Relaxed surfaces of K3WSe3As (Pnma)

Miller indices refer to the conventional cell with roughly a = 9.6 Å, b = 11.1 Å, c = 9.6 Å. A slab's termination, or an adsorbate's site, needn't be the most stable one. Unless it was free, the lattice is the bulk crystal's, which may come from another functional.

A (010) slab (4 As, 12 K, 12 Se and 4 W atoms), relaxed in r2SCAN:
32
Lattice="9.6321 0 0 0 9.7439 0 0 0 25.5749" pbc="T T F"
K 1.966 0.584 7.95
K 2.85 5.456 7.95
Se 5.156 1.581 8.097
Se 9.292 6.453 8.097
Se 8.963 0.073 10.045
W 4.512 2.773 10.018
As 2.228 3.027 10.022
K 8.59 3.672 9.991
Se 5.486 4.945 10.045
W 0.304 7.644 10.018
As 2.588 7.899 10.022
K 5.858 8.544 9.991
Se 5.15 1.637 11.993
Se 9.298 6.509 11.993
K 1.949 0.55 12.309
K 2.867 5.422 12.309
K 6.765 4.322 13.266
K 7.683 9.194 13.266
Se 0.334 3.235 13.582
Se 4.482 8.107 13.582
Se 4.146 4.799 15.53
Se 0.67 9.671 15.53
K 3.774 1.2 15.584
As 7.044 1.845 15.553
W 9.328 2.099 15.557
K 1.042 6.072 15.584
As 7.404 6.717 15.553
W 5.12 6.971 15.557
Se 0.34 3.291 17.478
Se 4.476 8.163 17.478
K 6.782 4.288 17.625
K 7.666 9.16 17.625

A (011) slab (8 As, 24 K, 24 Se and 8 W atoms), relaxed in r2SCAN:
64
Lattice="9.7439 0 0 0 14.6192 0 0 0 29.6894" pbc="T T F"
Se 3.347 3.017 7.873
Se 1.525 10.326 7.873
K 6.056 1.428 9.011
Se 9.673 1.478 8.983
K 8.56 8.737 9.011
Se 4.943 8.787 8.983
W 2.141 2.059 9.638
K 9.379 4.857 9.59
W 2.731 9.368 9.638
K 5.236 12.167 9.59
K 4.155 5.589 9.842
K 0.717 12.899 9.842
Se 3.298 0.168 10.503
Se 1.574 7.478 10.503
As 6.686 3.723 11.089
As 7.93 11.033 11.089
As 2.001 3.582 11.343
As 2.871 10.891 11.343
Se 8.119 7.053 12.082
Se 6.497 14.362 12.082
K 9.195 1.694 12.391
K 5.42 9.003 12.391
W 6.932 5.162 12.846
W 7.684 12.472 12.846
K 4.389 2.215 13.09
K 0.483 9.525 13.09
K 1.309 5.787 13.649
Se 4.782 5.801 13.616
Se 0.09 13.111 13.616
K 3.563 13.096 13.649
Se 8.082 4.045 14.584
Se 6.534 11.354 14.584
Se 1.662 2.302 15.106
Se 3.21 9.611 15.106
K 8.435 0.56 16.041
K 6.181 7.869 16.041
Se 4.962 0.545 16.074
Se 9.654 7.855 16.074
K 5.355 4.131 16.6
K 9.261 11.441 16.6
W 2.812 1.184 16.843
W 2.06 8.494 16.843
K 0.548 4.653 17.299
K 4.324 11.962 17.299
Se 3.247 6.603 17.608
Se 1.625 13.913 17.608
As 7.743 2.765 18.346
As 6.873 10.074 18.346
As 3.058 2.623 18.6
As 1.814 9.933 18.6
Se 6.446 6.178 19.187
Se 8.17 13.487 19.187
K 5.589 0.757 19.848
K 9.027 8.067 19.848
K 0.364 1.489 20.1
W 7.603 4.288 20.051
K 4.508 8.799 20.1
W 7.013 11.597 20.051
Se 0.071 4.869 20.706
K 3.688 4.919 20.679
K 1.184 12.228 20.679
Se 4.801 12.178 20.706
Se 6.397 3.329 21.817
Se 8.219 10.639 21.817

A (001) slab (8 As, 24 K, 24 Se and 8 W atoms), relaxed in r2SCAN:
64
Lattice="9.7439 0 0 0 10.9975 0 0 0 34.9005" pbc="T T F"
As 6.646 2.749 7.71
K 4.534 0.289 8.471
K 4.534 5.21 8.471
K 8.653 8.248 9.505
Se 5.076 8.248 9.589
Se 1.699 6.28 9.786
Se 1.699 10.216 9.786
W 6.799 2.749 9.983
W 2.848 8.248 10.442
Se 7.948 0.783 10.647
Se 7.948 4.716 10.647
K 1 2.749 10.812
Se 4.589 2.749 10.936
K 5.414 5.993 12.338
K 5.414 10.503 12.338
As 7.887 8.248 12.626
As 2.971 8.248 12.714
K 0.553 5.949 13.039
K 0.553 10.547 13.039
K 6.17 2.749 14.138
Se 9.688 2.749 14.207
Se 3.261 0.778 14.645
Se 3.261 4.721 14.645
W 7.683 8.248 14.895
W 2.096 2.749 15.234
Se 6.52 6.289 15.532
Se 6.52 10.207 15.532
Se 0.115 8.248 15.847
K 3.581 8.248 15.927
K 9.194 0.503 17.021
K 9.194 4.996 17.021
As 6.718 2.749 17.401
As 1.846 2.749 17.5
K 4.322 0.503 17.879
K 4.322 4.996 17.879
K 8.453 8.248 18.973
Se 4.987 8.248 19.054
Se 1.648 6.289 19.369
Se 1.648 10.207 19.369
W 6.968 2.749 19.667
W 2.812 8.248 20.005
Se 8.133 0.778 20.255
Se 8.133 4.721 20.255
Se 4.816 2.749 20.694
K 1.298 2.749 20.763
K 5.425 5.949 21.862
K 5.425 10.547 21.862
As 7.843 8.248 22.186
As 3.015 8.248 22.275
K 0.542 5.993 22.563
K 0.542 10.503 22.563
Se 9.461 2.749 23.964
K 5.872 2.749 24.088
Se 3.076 0.783 24.253
Se 3.076 4.716 24.253
W 7.72 8.248 24.458
W 1.927 2.749 24.918
Se 6.571 6.28 25.115
Se 6.571 10.216 25.115
Se 0.204 8.248 25.311
K 3.781 8.248 25.395
K 9.406 0.289 26.429
K 9.406 5.21 26.429
As 1.774 2.749 27.19

A (110) slab (8 As, 24 K, 24 Se and 8 W atoms), relaxed in r2SCAN with the first 28 atoms held:
64
Lattice="9.6321 0 0 0 14.6931 0 0 0 30.3112" pbc="T T F"
K 5.657 3.552 12.47
Se 9.184 0.784 12.634
K 1.999 6.465 12.588
As 2.446 3.168 12.904
W 0.177 3.024 13.066
K 2.817 14.547 13.24
K 6.815 13.07 13.425
W 9.456 9.899 13.598
As 7.186 9.756 13.76
Se 0.448 12.139 14.03
K 7.633 6.459 14.076
K 3.975 9.371 14.194
Se 5.615 1.232 15.089
Se 4.368 5.97 15.073
Se 9.184 3.723 15.238
Se 0.799 8.461 15.222
K 8.791 0.321 16.117
K 2.817 3.234 16.235
Se 5.264 12.246 16.281
As 2.37 14.63 16.551
W 4.64 14.486 16.713
K 1.999 11.316 16.886
K 7.633 9.839 17.071
W 4.993 6.668 17.245
As 7.262 6.525 17.407
K 6.815 3.228 17.723
Se 4.368 8.909 17.677
K 0.841 6.14 17.841
Se 5.709 7.994 8.014
Se 3.489 12.868 8.198
K 8.572 6.519 9.026
Se 5.711 4.277 9.056
As 2.464 6.339 9.106
K 3.078 9.699 9.128
W 4.736 6.394 9.445
K 2.684 3.06 9.497
As 7.066 12.913 9.625
K 7.523 1.552 9.804
W 4.84 13.246 10.07
K 6.757 9.782 10.566
K 0.798 12.599 10.667
Se 4.598 0.794 10.811
Se 0.415 9.249 11.373
Se 8.827 4.453 11.458
Se 5.159 7.079 11.686
Se 4.109 11.747 11.781
Se 8.925 12.639 18.53
Se 0.343 2.613 18.625
Se 5.231 0.444 18.938
Se 4.011 5.24 18.854
Se 9.414 8.898 19.5
K 5.614 11.786 19.644
K 1.941 14.604 19.745
W 0.024 11.14 20.242
K 2.707 8.14 20.507
As 2.25 11.473 20.686
K 7.5 6.633 20.814
W 9.552 3.299 20.866
As 7.28 3.353 21.206
K 7.894 14.687 21.183
K 3.756 3.174 21.285
Se 0.894 5.415 21.255
Se 8.305 11.518 22.113
Se 0.893 1.699 22.297

A (210) slab (12 As, 36 K, 36 Se and 12 W atoms), relaxed in r2SCAN with the first 40 atoms held:
96
Lattice="9.6321 0 0 0 24.0566 0 0 0 29.7616" pbc="T T F"
Se 0.448 2.032 12.234
Se 4.368 14.06 12.234
K 2.817 7.676 12.342
K 1.999 19.705 12.342
K 6.815 6.325 12.965
K 7.633 18.354 12.965
Se 9.184 11.97 13.073
Se 5.264 23.998 13.073
Se 5.615 9.55 13.686
Se 8.833 21.579 13.686
Se 0.448 5.622 13.825
Se 4.368 17.65 13.825
W 9.456 3.356 14.092
W 4.993 15.385 14.092
K 2.817 11.805 14.171
K 1.999 23.834 14.171
As 7.186 3.269 14.29
As 7.262 15.297 14.29
K 3.975 3.034 14.82
K 0.841 15.062 14.82
K 8.791 8.994 14.941
K 5.657 21.023 14.941
As 2.37 8.759 15.472
As 2.446 20.788 15.472
K 7.633 0.223 15.591
K 6.815 12.251 15.591
W 4.64 8.672 15.669
W 0.177 20.7 15.669
Se 5.264 6.406 15.937
Se 9.184 18.434 15.937
Se 0.799 2.478 16.075
Se 4.017 14.506 16.075
Se 4.368 0.059 16.689
Se 0.448 12.087 16.689
K 1.999 5.703 16.796
K 2.817 17.731 16.796
K 7.633 4.352 17.42
K 6.815 16.38 17.42
Se 5.264 9.996 17.527
Se 9.184 22.024 17.527
Se 3.607 4.584 8.028
Se 1.209 16.613 8.028
K 7.772 8.131 8.595
K 6.676 20.159 8.595
Se 8.567 11.51 9.296
Se 5.881 23.539 9.296
As 7.17 4.938 9.423
As 7.278 16.967 9.423
K 3.342 1.804 9.72
W 4.956 5.473 9.724
K 1.474 13.832 9.72
W 9.492 17.501 9.724
Se 4.763 7.829 9.751
Se 0.053 19.857 9.751
K 0.906 5.012 10.462
K 3.91 17.04 10.462
As 2.339 10.807 10.824
K 5.638 10.865 10.801
As 2.477 22.836 10.824
K 8.81 22.893 10.801
K 6.819 2.238 11.238
W 0.099 10.639 11.182
K 7.629 14.266 11.238
W 4.717 22.667 11.182
Se 9.215 8.345 11.523
Se 5.233 20.373 11.523
Se 4.165 4.538 11.786
Se 0.651 16.566 11.786
Se 8.981 7.49 17.975
Se 5.467 19.519 17.975
Se 4.399 3.684 18.239
Se 0.417 15.712 18.239
K 2.003 9.791 18.524
K 2.813 21.819 18.524
W 4.915 1.389 18.579
W 9.533 13.418 18.579
As 7.155 1.221 18.937
As 7.293 13.249 18.937
K 0.822 1.163 18.961
K 3.994 13.191 18.961
K 5.722 7.017 19.3
K 8.726 19.045 19.3
Se 9.579 4.2 20.01
W 0.14 6.555 20.037
K 8.158 10.224 20.042
Se 4.869 16.228 20.01
W 4.676 18.584 20.037
K 6.29 22.253 20.042
As 2.354 7.09 20.339
As 2.462 19.118 20.339
Se 3.751 0.518 20.465
Se 1.065 12.546 20.465
K 2.956 3.897 21.166
K 1.86 15.926 21.166
Se 8.423 7.444 21.734
Se 6.025 19.472 21.734
